Relaxed structures: MnTl on amorphous Al2O3

The learned potential PET-MAD made the oxide and the electrode by melting and quenching. DFT then relaxed the atoms toward forces of 0.1 eV/Å.

A periodic stack of oxide and electrode (Al58Mn30O87Tl30), relaxed in r2SCAN:
205
Lattice="10.5 0 0 0 10.5 0 0 0 27.6897" pbc="T T T"
O 7.883 8.599 0.03
Al 10.254 3.429 0.332
O 7.292 5.995 0.631
O 2.116 6.142 0.555
Al 0.456 6.452 0.678
O 9.356 1.984 0.977
O 1.539 3.322 0.984
O 4.373 4.712 1.124
O 4.699 1.808 1.169
O 6.834 3.512 1.245
Al 7.583 1.9 1.335
O 10.117 5.003 1.31
O 2.675 9.592 1.267
Al 5.172 10.453 1.447
O 6.933 0.263 1.463
Al 10.183 0.491 1.513
Al 7.509 9.094 1.748
Al 5.203 3.33 1.93
Al 3.064 5.62 1.893
O 0.396 7.823 1.881
O 5.744 8.65 1.861
O 1.13 1.127 2.179
Al 2.029 8.373 2.338
Al 7.252 6.029 2.429
O 9.098 9.919 2.572
Al 1.66 2.943 2.729
O 3.304 7.228 2.669
O 8.076 7.605 2.663
Al 2.621 0.378 2.809
O 4.372 0.043 3.05
Al 9.83 4.75 3.056
Al 4.954 7.699 3.15
O 7.888 2.026 3.151
O 8.113 4.735 3.243
O 2.436 4.67 3.258
O 5.728 6.119 3.271
Al 9.704 7.893 3.259
O 2.824 1.977 3.642
O 0.144 3.304 3.576
O 5.629 3.446 3.63
O 1.78 9.517 3.694
O 10.185 6.239 3.82
Al 8.346 0.56 3.996
Al 7.457 3.416 4.324
Al 5.146 10.344 4.646
O 6.868 0.025 4.681
O 4.946 8.587 4.657
O 9.984 0.632 4.753
Al 5.164 4.77 4.768
O 10.139 8.357 4.944
Al 10.33 2.374 5.124
Al 2.634 5.16 5.059
Al 0.645 9.801 5.083
O 4.098 6.165 5.279
Al 3.017 2.191 5.394
O 8.722 2.89 5.478
O 3.721 3.794 5.513
O 6.682 4.56 5.617
Al 10.319 6.595 5.576
O 3.977 0.68 5.828
O 1.365 2.438 5.929
O 1.326 5.829 5.908
Al 4.815 7.575 6.128
O 1.515 9.987 6.52
O 9.034 6.108 6.572
O 6.411 7.178 6.632
Al 7.369 5.75 6.752
Al 3.138 10.046 7.07
O 3.981 8.587 7.215
Tl 7.808 9.34 7.268
Tl 8.51 2.219 8.23
Tl 1.215 4.263 8.153
Tl 0.465 0.14 8.95
Tl 6.358 5.545 9.419
Tl 9.431 7.938 9.648
Tl 1.977 7.031 9.668
Tl 3.724 3.166 9.756
Tl 6.239 8.945 9.978
Tl 3.461 10.2 10.114
Tl 9.348 4.548 10.307
Tl 6.595 2.263 10.777
Mn 3.948 5.766 11.079
Tl 0.925 2.228 11.612
Mn 8.051 6.723 11.639
Mn 5.701 6.756 11.82
Mn 10.463 6.545 11.857
Tl 8.781 0.304 11.955
Tl 1.112 9.115 12.139
Mn 5.012 4.271 12.191
Mn 7.198 4.715 12.162
Mn 4.029 8.289 12.21
Mn 2.22 6.391 12.34
Tl 3.961 1.754 12.704
Mn 8.927 3.101 12.706
Mn 6.636 8.752 12.669
Mn 2.619 4.28 12.821
Mn 0.433 4.591 12.974
Mn 8.922 8.225 12.952
Mn 4.817 9.79 13.349
Mn 4.376 5.995 13.573
Mn 8.892 5.46 13.656
Mn 6.965 6.697 13.914
Mn 0.43 6.929 13.959
Tl 6.798 1.411 14.12
Mn 6.779 4.236 14.127
Mn 2.786 7.84 14.058
Mn 8.992 3.408 14.646
Mn 5.166 7.979 14.618
Mn 2.082 5.605 14.661
Mn 7.111 9.153 14.68
Tl 2.297 0.041 14.803
Mn 8.937 7.496 14.976
Tl 1.079 2.739 15.202
Tl 4.131 3.555 15.283
Tl 9.608 10.413 15.331
Mn 10.338 5.245 15.54
Mn 5.79 5.702 15.668
Mn 8.143 5.495 15.867
Mn 3.849 6.468 15.883
Mn 6.681 7.631 16.29
Tl 1.074 7.937 16.443
Tl 7.006 3.198 16.907
Tl 4.002 9.171 17.065
Tl 6.732 0.053 17.164
Tl 2.048 5.149 17.536
Tl 8.865 7.806 17.922
Tl 9.505 4.707 18.219
Tl 5.299 6.158 18.434
Tl 5.436 3.157 19.844
O 2.868 3.652 20.514
Al 8.901 4.29 20.938
O 3.994 8.588 20.951
O 7.239 4.866 21.084
O 8.555 2.468 21.244
O 7.019 10.067 21.167
Al 2.723 5.188 21.319
O 9.61 8.178 21.279
Al 1.955 2.564 21.485
O 0.379 3.42 21.487
O 1.807 6.758 21.473
Al 5.444 9.2 21.596
O 0.973 1.032 21.717
O 6.483 7.66 21.708
Al 8.029 8.631 21.68
Al 6.089 5.913 21.801
Al 7.442 1.197 21.858
O 4.346 5.553 21.935
Al 0.109 7.055 22.099
Al 9.981 1.915 22.209
O 9.777 5.48 22.153
Al 3.021 7.925 22.2
O 6.05 1.931 22.498
O 8.884 0.571 22.831
O 3.055 1.776 22.789
Al 1.947 0.396 23.037
O 2.13 4.652 23.031
O 1.999 9.147 22.982
Al 0.342 4.389 23.149
O 4.937 9.973 23.068
Al 4.661 2.07 23.501
O 8.028 8.585 23.481
O 6.481 5.836 23.639
O 10.325 2.777 23.744
O 3.584 7.149 23.73
Al 3.649 5.278 23.787
O 4.767 3.804 23.977
O 0.321 7.357 23.959
Al 6.929 7.441 24.237
Al 8.726 10.058 24.26
Al 6.368 4.3 24.55
O 1.158 0.228 24.627
Al 1.202 8.853 24.593
O 7.693 3.145 24.685
Al 5.524 10.079 24.663
O 10.121 4.96 24.8
O 7.19 0.038 24.988
O 4.865 1.211 25.113
O 5.612 8.329 25.089
Al 9.753 6.598 25.239
Al 9.551 3.291 25.274
O 9.858 9.186 25.334
Al 3.989 7.393 25.519
O 9.268 1.327 25.628
Al 7.541 1.629 25.618
O 3.518 5.609 25.566
O 7.94 6.913 25.632
O 2.616 8.658 25.918
Al 0.426 0.876 26.151
O 6.105 4.607 26.296
O 0.597 2.789 26.445
O 3.829 3.16 26.758
O 2.131 0.901 26.941
O 8.906 3.921 26.921
O 10.255 7.159 26.912
Al 4.931 1.675 26.954
Al 4.439 5.002 26.956
O 5.032 6.891 27.024
Al 9.493 8.794 27.008
O 6.72 1.89 27.095
Al 6.797 7.233 27.117
Al 2.237 2.648 27.204
Al 2.953 9.871 27.235
O 4.658 10.345 27.347
Al 7.343 4.395 27.52
O 10.372 10.193 27.626

A periodic stack of oxide and electrode (Al58Mn30O87Tl30), relaxed in r2SCAN:
205
Lattice="10.5 0 0 0 10.5 0 0 0 28.4518" pbc="T T T"
O 6.495 3.925 0.281
Al 3.119 6.443 0.264
O 9.261 5.09 0.374
Al 0.648 1.065 0.455
O 6.535 6.409 0.498
O 4.316 1.882 0.633
Al 6.089 2.247 0.574
O 3.781 4.705 0.606
Al 3.842 0.145 0.801
O 1.366 6.505 0.942
O 2.017 10.416 0.851
Al 3.123 3.146 0.984
Al 7.595 5.12 1.102
Al 1.398 8.455 1.054
Al 5.958 8.046 1.171
O 10.088 8.76 1.248
O 4.304 7.229 1.542
Al 10.41 5.788 1.552
O 5.244 9.916 1.629
O 10.451 1.706 1.928
O 6.514 1.879 2.225
O 9.188 6.72 2.429
O 6.924 8.152 2.629
O 8.367 10.276 2.558
Al 6.587 0.124 2.696
O 2.605 2.916 2.676
O 0.503 4.63 2.718
O 2.178 8.331 2.678
O 7.662 4.638 2.781
Al 8.78 8.507 2.764
Al 0.829 2.917 2.908
Al 3.557 7.139 3.17
Al 9.509 0.955 3.402
Al 6.921 3.195 3.567
O 2.941 5.558 3.708
Al 8.347 6.014 3.895
O 8.2 2.015 4.063
O 5.174 3.498 4.07
Al 1.327 8.885 4.091
Al 3.356 3.757 4.18
O 10.449 9.972 4.187
O 0.235 2.054 4.29
Al 1.082 5.488 4.323
O 6.19 10.063 4.302
Al 6.408 8.163 4.433
O 4.505 7.905 4.511
O 8.547 7.955 4.492
O 6.688 6.35 4.661
O 9.762 5.41 4.814
O 1.155 7.27 4.84
O 1.704 3.977 5.138
O 2.477 9.783 5.053
O 7.322 3.847 5.437
O 3.659 2.315 5.593
Al 8.208 2.267 5.886
Al 0.675 2.684 5.859
Al 5.334 3.042 5.882
Al 3.661 8.68 5.896
Al 3.001 0.744 5.999
Al 6.173 10.42 6.047
Al 6.661 5.369 6.138
Al 10.396 10.374 6.051
O 8.925 0.688 6.219
O 6.434 1.66 6.27
Al 8.481 7.981 6.287
O 6.874 8.762 6.303
O 1.273 1.08 6.502
O 4.429 10.194 6.479
O 9.68 3.316 6.586
Al 9.586 5.115 6.573
O 5.218 4.591 6.727
Al 1.029 7.414 6.68
O 10.161 8.675 6.692
O 8.162 6.231 6.818
O 2.658 7.881 7.04
O 0.453 5.911 7.243
Tl 3.224 5.348 8.559
Tl 7.827 1.371 9.34
Tl 7.457 4.66 9.896
Tl 1.972 9.201 9.87
Tl 4.838 0.558 9.955
Tl 6.162 7.558 10.351
Tl 9.306 8.805 11.018
Tl 4.196 3.607 11.12
Tl 0.157 5.762 11.067
Tl 3.289 6.9 11.627
Mn 6.727 2.596 11.894
Tl 2.119 1.122 12.021
Mn 6.885 0.07 12.058
Tl 9.464 1.24 12.065
Mn 4.936 9.252 12.186
Mn 8.035 6.269 12.297
Mn 8.333 3.788 12.417
Mn 6.223 5.208 12.633
Mn 4.835 1.02 12.789
Mn 7.339 8.344 12.91
Mn 5.471 7.243 13.293
Mn 5.541 3.225 13.618
Tl 0.867 3.574 13.668
Mn 3.732 4.99 13.691
Mn 9.406 5.571 13.843
Mn 7.074 1.492 13.895
Mn 9.361 7.819 13.932
Mn 3.387 2.783 13.971
Tl 0.909 9.535 14.035
Mn 8.437 9.996 14.076
Mn 3.519 10.242 14.148
Tl 1.433 6.552 14.242
Mn 5.897 9.737 14.168
Mn 8.79 2.659 14.34
Mn 3.707 8.114 14.307
Mn 7.393 4.311 14.518
Mn 7.407 6.54 14.555
Mn 5.243 5.289 15.03
Mn 4.92 1.305 15.156
Mn 7.451 8.571 15.492
Mn 5.38 7.573 15.61
Mn 6.434 2.924 15.946
Mn 4.223 3.432 15.869
Mn 7.011 0.59 16.023
Tl 2.162 1.483 16.109
Tl 9.795 0.807 16.152
Mn 5.202 9.801 16.286
Tl 9.789 4.192 16.483
Tl 9.74 7.309 16.619
Tl 3.303 5.851 16.854
Tl 2.65 8.922 16.996
Tl 6.938 5.628 17.236
Tl 4.846 1.47 17.941
Tl 7.981 9.475 18.14
Tl 7.983 2.452 18.309
Tl 5.306 8.031 18.621
Tl 1.579 3.613 18.729
Tl 1.16 7.087 19.052
Tl 4.882 4.332 19.285
Tl 6.827 0.583 20.669
O 0.664 2.821 21.137
O 3.824 8.943 21.321
O 6.796 7.243 21.649
O 9.102 0.331 21.824
Al 0.001 1.369 21.796
O 0.963 10.294 21.844
O 1.985 5.324 21.862
Al 5.172 8.086 21.985
O 6.3 3.868 22.109
O 9.826 7.637 22.248
Al 2.456 9.46 22.198
Al 6.264 5.577 22.332
Al 0.828 6.614 22.255
O 4.643 6.316 22.439
Al 0.97 3.803 22.569
Al 9.883 9.486 22.667
Al 8.113 7.447 22.816
Al 3.419 5.076 22.994
O 1.919 7.881 22.953
O 5.651 9.342 23.23
O 7.147 1.319 23.31
O 2.532 3.467 23.349
O 10.22 2.319 23.415
Al 6.069 2.815 23.549
O 0.178 5.284 23.485
O 8.294 8.982 23.618
O 7.419 6.046 23.713
O 2.86 10.408 23.701
Al 8.61 2.038 24.108
O 4.777 4.137 24.148
Al 7.168 10.217 24.168
O 4.751 1.577 24.271
O 0.147 9.834 24.301
Al 4.557 10.182 24.364
Al 3.492 2.75 24.635
O 7.538 3.392 24.597
O 3.116 5.918 24.602
Al 2.516 7.526 24.565
Al 1.52 0.356 24.779
Al 7.468 5.041 25.172
Al 0.178 5.682 25.186
O 3.656 8.645 25.321
O 8.47 0.77 25.381
O 1.955 1.91 25.44
O 0.911 7.293 25.377
O 6.025 10.063 25.559
Al 4.33 5.16 25.696
Al 0.117 8.847 25.791
O 9.033 5.462 25.909
O 3.486 3.656 26.258
O 6.083 5.148 26.276
O 1.523 9.893 26.336
O 0.798 4.576 26.495
Al 1.858 3.162 26.692
O 9.404 8.442 26.879
Al 3.038 9.147 26.884
Al 8.538 1.345 27.033
O 9.287 2.839 27.146
Al 9.647 4.458 27.236
O 4.11 6.222 27.212
Al 6.113 10.134 27.288
O 4.343 10.082 27.623
O 6.863 1.208 27.779
Al 5.451 5.28 28.026
O 9.662 0.39 28.079
O 2.523 8.114 28.152
Al 8.982 9.215 28.329
O 1.694 2.548 28.377
O 7.105 9.056 28.363

A periodic stack of oxide and electrode (Al58Mn30O87Tl30), relaxed in r2SCAN:
205
Lattice="10.5 0 0 0 10.5 0 0 0 28.0802" pbc="T T T"
O 1.141 4.852 0.001
O 4.65 2.347 0.154
O 3.996 5.28 0.165
O 10.217 7.325 0.334
O 5.953 10.299 0.321
O 6.82 4.077 0.42
Al 5.845 8.584 0.468
Al 5.133 4.007 0.66
O 0.386 1.619 0.751
O 7.526 8.063 0.929
Al 0.616 3.384 0.958
Al 2.502 5.224 1.142
Al 5.71 1.235 1.183
O 0.498 9.52 1.339
O 4.42 8.26 1.4
Al 7.951 3.531 1.595
O 2.219 3.581 1.812
O 7.373 1.795 1.855
O 9.694 3.92 1.858
O 1.72 6.525 2.046
Al 0.332 7.799 2.062
Al 0.752 0.55 2.163
O 4.807 3.978 2.46
O 4.699 1.342 2.653
O 9.274 6.94 2.745
O 6.122 6.753 2.813
Al 7.658 7.717 2.754
O 2.277 0.975 2.882
Al 3.326 2.699 2.905
Al 8.065 0.683 3.043
O 7.663 4.538 3.013
Al 4.572 7.637 2.988
O 9.843 0.72 3.203
O 7.491 9.508 3.176
Al 5.993 5.037 3.302
Al 9.35 5.235 3.41
Al 3.743 0.172 3.566
O 3.73 6.274 3.763
O 0.981 8.088 3.837
Al 1.916 6.467 3.873
O 4.278 9.053 4.055
O 0.512 5.32 4.156
O 2.731 3.269 4.557
O 7.916 1.065 4.79
O 7.535 7.572 4.795
Al 9.84 0.713 5.014
Al 7.552 9.304 4.997
O 3.693 0.908 5.136
O 6.032 5.03 5.053
O 8.795 5.19 5.275
O 10.226 2.399 5.373
Al 0.256 8.706 5.371
O 9.22 9.573 5.411
O 0.942 10.394 5.558
Al 1.311 3.128 5.742
Al 4.023 5.894 5.666
O 2.258 6.193 5.696
Al 7.275 6.161 5.763
Al 3.82 2.644 5.928
Al 4.687 8.98 5.922
O 6.214 9.971 5.93
Al 0.523 5.878 5.953
O 5.001 7.276 6.102
O 5.503 2.316 6.19
Al 9.211 3.691 6.169
Al 2.463 0.367 6.284
Al 6.898 1.271 6.29
O 0.019 7.42 6.478
Al 6.09 3.979 6.646
O 4.229 4.349 6.585
O 7.726 2.972 6.68
O 0.355 4.308 6.721
O 2.294 2.089 6.812
O 3.304 9.488 6.877
O 6.98 5.452 7.382
Tl 1.971 8.148 8.664
Tl 7.269 0.388 9.015
Tl 5.66 8.02 9.071
Mn 7.394 5.526 9.266
Tl 5.257 2.723 9.746
Tl 10.339 5.628 9.823
Tl 9.534 9.008 9.895
Tl 8.54 3.123 10.007
Tl 2.545 1.282 10.093
Tl 3.405 5.733 10.364
Mn 7.767 7.079 10.741
Mn 6.048 5.207 10.769
Tl 3.962 9.468 11.442
Mn 6.935 9.322 11.721
Mn 7.705 1.156 11.752
Mn 5.572 7.215 11.781
Tl 0.018 0.781 11.886
Mn 7.906 5.171 12.017
Tl 1.317 3.506 12.079
Mn 4.27 3.574 12.236
Mn 9.479 7.134 12.152
Mn 6.621 3.153 12.282
Mn 5.599 1.058 12.411
Tl 1.497 7.763 12.381
Mn 8.985 3.389 12.701
Mn 8.677 9.375 12.804
Mn 10.242 5.51 13.125
Mn 3.053 5.242 13.186
Mn 4.031 7.156 13.215
Mn 7.343 7.235 13.233
Mn 5.826 5.305 13.274
Mn 5.779 9.209 13.589
Mn 8.198 1.096 13.765
Tl 2.993 1.26 13.833
Mn 4.847 3.29 14.166
Mn 8.153 5.221 14.216
Mn 5.963 0.848 14.357
Mn 7.087 3.134 14.419
Mn 9.395 7.228 14.6
Mn 7.561 9.161 14.662
Mn 5.602 7.061 14.841
Tl 10.232 2.622 15
Mn 4.095 5.237 15.009
Tl 0.055 9.861 15.055
Tl 1.493 6.409 15.248
Tl 3.288 9.054 15.198
Mn 6.394 5.024 15.725
Mn 7.622 7.037 15.808
Tl 2.381 3.428 16.125
Tl 8.03 1.106 16.645
Tl 5.286 2.446 16.77
Tl 9.326 5.032 16.768
Tl 5.938 9.24 16.869
Tl 4.244 6.541 17.442
Tl 9.059 8.545 17.567
Tl 3.264 0.341 17.954
Tl 1.14 6.803 18.288
Tl 6.728 4.595 18.409
Tl 10.375 2.581 18.792
Tl 6.395 7.898 19.808
Al 7.476 3.807 21.001
O 8.9 2.871 21.081
O 3.329 7.657 21.062
O 1.748 4.939 21.226
O 5.225 10.148 21.196
Al 2.1 6.567 21.576
O 0.436 7.426 21.647
O 6.048 2.721 21.744
Al 3.995 9.073 21.831
O 0.854 2.162 21.867
O 2.421 10.028 21.887
O 7.813 5.449 21.963
Al 6.145 0.863 22.052
Al 0.881 9.122 22.147
O 10.167 10.375 22.071
Al 9.589 1.728 22.212
Al 9.149 6.749 22.208
O 3.254 2.581 22.25
Al 1.732 3.632 22.286
O 8.267 8.202 22.328
O 7.864 0.719 22.36
Al 2.167 1.147 22.511
Al 4.735 3.41 22.728
O 4.91 5.198 22.806
Al 8.675 9.762 22.868
Al 6.651 5.332 23.358
O 2.433 6.538 23.385
O 4.457 8.488 23.494
O 5.452 0.623 23.685
O 9.799 6.251 23.773
O 9.744 2.361 23.946
Al 4.226 6.654 23.879
O 0.876 8.74 23.892
O 1.71 3.761 24.116
O 7.125 3.838 24.077
O 1.607 0.86 24.169
Al 0.929 7.008 24.182
O 6.155 6.63 24.441
O 4.589 3.152 24.529
O 9.134 9.99 24.581
Al 8.407 3.021 24.922
Al 4.881 9.7 24.898
Al 5.659 1.797 25.001
Al 0.869 2.317 25.003
Al 0.425 10.147 24.973
Al 3.146 3.983 25.214
O 3.751 5.689 25.486
Al 9.403 5.844 25.491
O 6.623 9.305 25.507
O 7.378 1.623 25.597
O 0.57 6.412 25.811
Al 6.73 7.55 25.793
O 4.58 0.76 25.947
O 9.201 4.208 25.919
Al 8.015 10.439 25.888
O 3.849 8.639 25.977
O 0.104 1.159 26.144
O 2.473 2.76 26.313
O 8.388 7.148 26.295
O 0.885 9.275 26.479
Al 4.031 6.686 26.983
Al 3.474 1.493 27.109
Al 2.542 9.066 27.053
O 5.687 7.319 27.204
O 8.948 9.889 27.334
Al 0.922 6.503 27.489
Al 0.326 0.146 27.63
O 2.47 7.327 27.608
O 2.492 0.194 27.753
Al 8.813 8.164 27.804

A periodic stack of oxide and electrode (Al58Mn30O87Tl30), relaxed in r2SCAN:
205
Lattice="10.5 0 0 0 10.5 0 0 0 29.0064" pbc="T T T"
O 8.112 9.869 0.062
Al 3.838 1.607 0.225
O 4.721 3.152 0.243
O 5.805 7.861 0.35
Al 9.38 5.597 0.377
Al 2.177 5.861 0.405
O 5.195 0.28 0.54
Al 4.561 9.137 0.643
Al 6.381 3.508 0.742
O 8.78 3.904 0.678
Al 9.949 9.919 0.721
Al 6.915 0.308 0.937
O 7.279 2.005 0.917
O 0.53 5.377 0.872
O 8.324 6.765 0.94
O 1.328 9.941 0.909
O 9.957 1.149 1.004
O 2.356 7.471 1.137
Al 1.334 1.19 1.478
Al 6.73 6.76 1.483
O 5.924 5.122 1.564
Al 8.996 2.432 1.765
O 3.158 1.622 2.025
O 2.686 4.886 1.951
O 9.618 9.034 2.192
O 0.435 2.862 2.434
Al 0.976 4.564 2.448
O 4.11 9.215 2.36
Al 4.349 5.06 2.488
O 6.911 10.033 2.598
Al 2.987 7.874 2.739
O 6.997 7.437 3.134
O 4.317 6.703 3.159
Al 8.152 8.834 3.168
O 0.952 0.472 3.283
O 8.168 2.351 3.284
Al 3.797 2.292 3.524
Al 0.31 9.347 3.488
Al 5.302 10 3.501
O 4.712 3.851 3.702
O 0.234 5.178 3.84
O 1.663 8.232 3.844
O 5.222 1.233 3.906
Al 0.775 2.042 4.028
Al 5.623 7.248 4.296
Al 6.982 1.789 4.41
O 2.323 2.867 4.422
O 9.329 8.97 4.527
O 5.282 8.85 4.782
O 7.569 0.524 5.441
O 10.263 1.818 5.384
Al 5.335 4.232 5.448
O 5.991 5.91 5.365
O 2.513 6.047 5.389
Al 10.326 5.379 5.499
O 6.676 3.099 5.583
Al 1.734 7.575 5.605
Al 2.474 4.327 5.676
O 8.697 4.985 6.005
O 0.041 7.076 6.021
Al 9.33 8.379 6.216
Al 9.033 0.839 6.251
O 3.965 3.866 6.375
O 0.836 4.159 6.415
O 1.952 9.004 6.523
Al 7.346 6.061 6.598
O 7.805 7.704 6.661
Al 7.846 3.61 6.846
Al 0.275 2.587 7.008
O 9.832 9.917 6.979
O 8.969 2.349 7.348
O 1.363 1.359 7.446
Al 1.131 10.139 7.545
Tl 5.759 9.479 7.622
O 6.872 4.785 7.694
Tl 2.98 3.755 9.046
Tl 5.994 4.505 10.226
Tl 1.386 9.886 10.161
Tl 4.317 7.769 10.437
Tl 0.282 2.608 10.465
Tl 0.326 6.872 10.685
Tl 7.412 9.117 10.687
Tl 7.582 1.901 10.895
Tl 3.894 1.478 10.981
Mn 9.588 0.047 11.835
Tl 2.585 5.023 11.927
Tl 7.955 6.331 12.13
Mn 3.155 9.52 12.217
Mn 5.353 9.994 12.468
Mn 1.417 0.762 12.609
Mn 0.72 8.873 12.671
Mn 7.786 0.065 13.028
Mn 9.634 1.96 13.002
Mn 5.835 1.562 13.128
Mn 2.583 7.509 13.143
Mn 1.864 2.588 13.317
Mn 9.067 8.597 13.345
Tl 10.225 4.559 13.355
Tl 5.033 6.116 13.517
Mn 4.08 3.19 13.558
Mn 6.726 8.428 13.602
Mn 3.754 0.815 13.742
Tl 7.143 3.815 13.801
Mn 0.584 6.997 13.852
Mn 10.262 0.071 14.141
Mn 4.414 8.74 14.121
Mn 2.045 9.63 14.337
Mn 8.113 1.396 14.812
Mn 6.094 10.328 14.799
Mn 10.463 2.355 14.952
Tl 2.407 5.112 15.185
Mn 8.245 9.622 15.223
Mn 1.783 1.088 15.253
Mn 0.14 8.575 15.304
Mn 5.499 1.821 15.367
Mn 2.626 7.862 15.445
Mn 3.408 2.595 15.46
Tl 8.582 6.629 15.499
Mn 3.91 10.304 15.764
Mn 10.011 0.524 16.309
Tl 5.925 8.066 16.452
Tl 5.377 4.496 16.578
Mn 1.433 9.707 16.636
Tl 8.631 3.522 16.854
Tl 7.187 0.738 17.373
Tl 1.136 2.347 17.636
Tl 1.032 6.806 17.592
Tl 9.358 8.954 18.029
Tl 4.226 1.531 18.154
Tl 3.528 8.826 18.194
Tl 7.568 5.976 18.8
Tl 2.961 4.543 18.906
Tl 6.397 9.124 19.649
Tl 1.233 0.093 20.098
O 9.267 5.875 20.906
Al 10.104 4.63 21.776
Al 9.996 7.179 21.785
O 0.571 8.515 21.789
O 0.532 3.107 21.858
O 3.705 4.062 21.935
O 9.246 0.668 22.156
Al 2.341 3.031 22.403
O 2.496 1.305 22.503
O 0.67 5.851 22.492
O 6.451 5.864 22.552
Al 9.712 2.195 22.74
O 8.745 3.792 22.709
O 8.611 8.058 22.739
Al 4.854 5.01 22.812
Al 9.089 9.784 23.171
Al 1.359 8.729 23.299
O 3.831 6.369 23.449
Al 7.173 7.264 23.443
O 3.028 9.275 23.359
Al 7.437 4.664 23.501
Al 2.079 5.772 23.633
Al 3.403 0.571 23.765
O 5.923 3.846 23.944
O 2.005 3.995 23.903
O 5.926 8.316 24.11
Al 4.11 8.059 24.198
O 0.13 9.687 24.156
O 1.52 7.307 24.377
O 7.88 10.238 24.417
O 9.737 2.106 24.53
O 3.769 2.169 24.579
O 7.91 6.028 24.629
O 4.53 10.323 24.953
Al 6.265 9.957 25.137
Al 5.372 2.632 25.193
Al 2.862 3.618 25.444
Al 8.458 1.209 25.59
O 6.657 1.493 25.609
O 10.366 5.133 25.585
Al 10.397 3.332 25.704
O 2.556 5.468 25.779
O 3.66 8.061 25.919
Al 0.144 9.473 25.901
Al 1.026 6.521 25.971
O 10.137 7.71 26.046
Al 8.899 6.371 26.133
O 1.499 2.729 26.272
O 4.466 3.672 26.335
O 1.6 10.209 26.566
O 9.217 10.334 26.558
O 9.028 2.697 26.745
Al 3.986 9.755 26.712
O 5.832 9.321 26.832
Al 3.457 6.565 26.937
O 7.818 7.623 27.036
O 5.256 6.257 27.092
Al 2.029 1.303 27.241
O 3.768 0.958 27.405
Al 6.136 7.698 27.52
O 9.047 5.381 27.65
O 1.74 7.027 27.648
Al 8.735 8.994 27.667
Al 4.918 4.488 27.818
Al 8.358 3.776 27.907
O 6.665 4.077 28.066
O 3.441 8.981 28.322
O 3.443 5.34 28.36
O 10.33 8.745 28.415
Al 1.681 8.592 28.762
O 1.99 1.838 28.909
